Relaxed crystal structures

Cs2KCdCl5 (Ima2), relaxed in r2SCAN+rVV10:
{"group": "Ima2", "cell": {"a": 22.929, "b": 7.334, "c": 7.298}, "sites": [["Cs", "8c", 0.1051, 0.0015, 0.5], ["K", "4b", 0.25, 0.9601, 0.9765], ["Cd", "4a", 0, 0, 0.001], ["Cl", "8c", 0.9994, 0.2506, 0.2503], ["Cl", "8c", 0.1153, 0.0018, 0.0017], ["Cl", "4b", 0.25, 0.9579, 0.546]]}

Cs2KCdCl5 (Pmm2), relaxed in r2SCAN+rVV10:
{"group": "Pmm2", "cell": {"a": 5.161, "b": 11.466, "c": 5.174}, "sites": [["Cs", "2h", 0.5, 0.2106, 0.5], ["K", "1b", 0, 0.5, 0.0529], ["Cd", "1a", 0, 0, -0.0023], ["Cl", "1c", 0.5, 0, 0.0005], ["Cl", "1a", 0, 0, 0.4979], ["Cl", "2g", 0, 0.2306, -0.0041], ["Cl", "1d", 0.5, 0.5, 0.4002]]}

Rb2KMgCl5 (P4/mmm), relaxed in r2SCAN+rVV10:
{"group": "P4/mmm", "cell": {"a": 4.86, "c": 11.198}, "sites": [["Rb", "2g", 0, 0, 0.2892], ["K", "1c", 0.5, 0.5, 0], ["Mg", "1d", 0.5, 0.5, 0.5], ["Cl", "1a", 0, 0, 0], ["Cl", "2e", 0, 0.5, 0.5], ["Cl", "2h", 0.5, 0.5, 0.2731]]}

Cs2KMgCl5 (Pmm2), relaxed in r2SCAN+rVV10:
{"group": "Pmm2", "cell": {"a": 4.972, "b": 11.511, "c": 4.975}, "sites": [["Cs", "2h", 0.5, 0.2116, 0.5], ["K", "1b", 0, 0.5, 0.0109], ["Mg", "1a", 0, 0, -0.0007], ["Cl", "1c", 0.5, 0, 0.0003], ["Cl", "1a", 0, 0, 0.4993], ["Cl", "2g", 0, 0.2223, -0.0013], ["Cl", "1d", 0.5, 0.5, 0.4377]]}

Rb2KCdCl5 (Pmm2), relaxed in r2SCAN+rVV10:
{"group": "Pmm2", "cell": {"a": 5.084, "b": 11.2, "c": 5.09}, "sites": [["Rb", "2h", 0.5, 0.2097, 0.5], ["K", "1b", 0, 0.5, 0.0763], ["Cd", "1a", 0, 0, -0.0048], ["Cl", "1c", 0.5, 0, -0.0016], ["Cl", "1a", 0, 0, 0.4953], ["Cl", "2g", 0, 0.2345, -0.0091], ["Cl", "1d", 0.5, 0.5, 0.4601]]}

KNaCaCl4 (Imma), relaxed in r2SCAN+rVV10:
{"group": "Imma", "cell": {"a": 8.108, "b": 8.204, "c": 12.686}, "sites": [["K", "4e", 0, 0.25, 0.3626], ["Na", "4d", 0.25, 0.25, 0.75], ["Ca", "4a", 0, 0, 0], ["Cl", "8h", 0, 0.9784, 0.2135], ["Cl", "8i", 0.2261, 0.25, 0.9833]]}

Cs2KCdCl5 (Pmc21), relaxed in r2SCAN+rVV10:
{"group": "Pmc2_1", "cell": {"a": 11.424, "b": 5.152, "c": 10.31}, "sites": [["Cs", "4c", 0.288, -0.002, 0], ["K", "2a", 0, 0.3835, 0.2284], ["Cd", "2b", 0.5, 0.4958, 0.2509], ["Cl", "2a", 0, 0.1265, 0.5357], ["Cl", "2b", 0.5, 0.0041, 0.7499], ["Cl", "2b", 0.5, 0.4997, 0.5009], ["Cl", "4c", 0.268, 0.4942, 0.2516]]}

Rb2KMnCl5 (P4/mmm), relaxed in r2SCAN+rVV10:
{"group": "P4/mmm", "cell": {"a": 4.883, "c": 11.216}, "sites": [["Rb", "2g", 0, 0, 0.2895], ["K", "1c", 0.5, 0.5, 0], ["Mn", "1d", 0.5, 0.5, 0.5], ["Cl", "1a", 0, 0, 0], ["Cl", "2e", 0, 0.5, 0.5], ["Cl", "2h", 0.5, 0.5, 0.2716]]}

Cs2KAg2Cl5 (Immm), relaxed in r2SCAN+rVV10:
{"group": "Immm", "cell": {"a": 4.614, "b": 5.184, "c": 26.205}, "sites": [["Cs", "4i", 0, 0, 0.368], ["K", "2a", 0, 0, 0], ["Ag", "4i", 0, 0, 0.212], ["Cl", "2c", 0.5, 0.5, 0], ["Cl", "4i", 0, 0, 0.1153], ["Cl", "4j", 0.5, 0, 0.2641]]}

Rb2KAg2Cl5 (Immm), relaxed in r2SCAN+rVV10:
{"group": "Immm", "cell": {"a": 4.176, "b": 5.184, "c": 26.588}, "sites": [["Rb", "4i", 0, 0, 0.3769], ["K", "2a", 0, 0, 0], ["Ag", "4i", 0, 0, 0.2114], ["Cl", "2c", 0.5, 0.5, 0], ["Cl", "4i", 0, 0, 0.1141], ["Cl", "4j", 0.5, 0, 0.2785]]}

KTl2MnCl5 (P4/mmm), relaxed in r2SCAN+rVV10:
{"group": "P4/mmm", "cell": {"a": 4.841, "c": 11.075}, "sites": [["Tl", "2g", 0, 0, 0.2867], ["K", "1c", 0.5, 0.5, 0], ["Mn", "1d", 0.5, 0.5, 0.5], ["Cl", "1a", 0, 0, 0], ["Cl", "2e", 0, 0.5, 0.5], ["Cl", "2h", 0.5, 0.5, 0.2698]]}

KMnIn2Cl5 (P4/mmm), relaxed in r2SCAN+rVV10:
{"group": "P4/mmm", "cell": {"a": 4.84, "c": 11.04}, "sites": [["In", "2g", 0, 0, 0.2851], ["K", "1c", 0.5, 0.5, 0], ["Mn", "1d", 0.5, 0.5, 0.5], ["Cl", "1a", 0, 0, 0], ["Cl", "2e", 0, 0.5, 0.5], ["Cl", "2h", 0.5, 0.5, 0.2695]]}

Cs2KAg2Cl5 (Immm), relaxed in r2SCAN:
{"group": "Immm", "cell": {"a": 4.723, "b": 5.218, "c": 26.354}, "sites": [["Cs", "4i", 0, 0, 0.3681], ["K", "2a", 0, 0, 0], ["Ag", "4i", 0, 0, 0.213], ["Cl", "2c", 0.5, 0.5, 0], ["Cl", "4i", 0, 0, 0.1161], ["Cl", "4j", 0.5, 0, 0.2629]]}

Cs2KAg2Cl5 (Immm), relaxed in HSE06:
{"group": "Immm", "cell": {"a": 4.77, "b": 5.261, "c": 26.568}, "sites": [["Cs", "4i", 0, 0, 0.3699], ["K", "2a", 0, 0, 0], ["Ag", "4i", 0, 0, 0.2133], ["Cl", "2c", 0.5, 0.5, 0], ["Cl", "4i", 0, 0, 0.1163], ["Cl", "4j", 0.5, 0, 0.2635]]}
